Relaxed point defects in CoCa3As4O14 (C2)

Each is one defect in a periodic cell, named by the atoms that it adds and removes. Nearby atoms may have rearranged, and its site needn't be the most stable one. Unless it was free, the lattice is the bulk crystal's, which may come from another functional.

One O vacancy (As16Ca12Co4O55, net moment 12 μB), relaxed in r2SCAN+U:
87
Lattice="-5.0417 0.0119 -9.5774 -6.9442 -9.0575 -0.0469 -0.006 18.1197 -0.0196" pbc="T T T"
Co -11.863 -5.95 -9.498
Ca -8.696 1.976 -9.438
O -10.345 -1.272 -8.672
O -6.83 3.178 -8.68
O -10.405 7.798 -8.723
O -6.936 12.316 -8.672
O -10.777 -7.539 -8.617
O -7.269 5.99 -8.632
O -7.244 -3.002 -8.546
O -10.816 1.506 -8.547
O -8.001 0.056 -8.326
O -8.034 9.077 -8.34
O -4.57 13.62 -8.317
O -4.55 4.683 -8.239
As -7.316 4.552 -7.789
As -10.824 9.128 -7.793
As -7.33 13.665 -7.752
As -10.833 0.036 -7.743
O -9.004 4.026 -7.613
O -9.009 -4.914 -7.461
O -5.551 8.566 -7.463
O -5.536 -0.421 -7.431
As -7.156 -0.031 -6.888
As -7.172 8.999 -6.912
As -3.66 13.539 -6.919
As -3.659 4.539 -6.825
O -6.679 4.613 -6.251
O -10.117 9.177 -6.286
O -10.123 0.094 -6.238
O -6.648 13.675 -6.227
O -7.274 10.425 -6.054
O -3.75 14.961 -6.053
O -7.309 1.392 -6.033
O -7.455 -1.356 -5.919
O -3.989 3.184 -5.91
O -3.811 5.934 -5.939
O -7.49 7.679 -5.948
O -3.967 12.24 -5.916
Ca -5.967 -2.727 -4.839
Ca -9.442 -1.693 -4.818
Ca -2.518 1.784 -4.781
Ca -6.004 2.833 -4.842
Ca -6.019 6.352 -4.796
Ca -2.559 10.852 -4.767
Ca -5.991 11.874 -4.836
Ca -2.525 16.44 -4.772
O -4.543 -1.363 -3.674
O -4.742 1.375 -3.65
O -7.985 3.124 -3.736
O -8.195 5.853 -3.712
O -4.476 7.669 -3.741
O -7.971 -5.948 -3.648
O -8.17 -3.192 -3.644
O -4.73 10.401 -3.65
O -5.361 -4.429 -3.414
O -1.961 0.086 -3.403
O -5.327 4.618 -3.439
O -1.826 9.163 -3.416
As -8.324 4.467 -2.805
As -4.91 8.973 -2.782
As -8.295 -4.584 -2.738
As -4.83 -0.012 -2.733
O -6.524 8.504 -2.389
O -3.008 13.107 -2.237
O -6.44 -0.426 -2.128
O -2.97 4.071 -2.125
As -4.648 -4.476 -1.906
As -4.656 4.562 -1.916
As -1.176 9.108 -1.886
As -1.249 0.168 -1.839
O -7.481 4.569 -1.371
O -4.038 9.087 -1.353
O -7.42 -4.472 -1.316
O -3.994 0.136 -1.293
O -4.694 -3.038 -1.057
O -1.673 -1.332 -1.069
O -4.728 6.006 -1.077
O -5.097 -5.827 -0.998
O -5.138 3.218 -1.031
O -1.652 7.76 -1.005
O -1.269 10.551 -1.042
Ca -6.946 -2.549 -0.066
Co -3.441 -1.561 -0.082
Co -3.516 7.458 -0.085
Ca -3.483 10.943 -0.074
Ca -0.055 15.54 -0.089
Co -0.06 11.999 -0.035
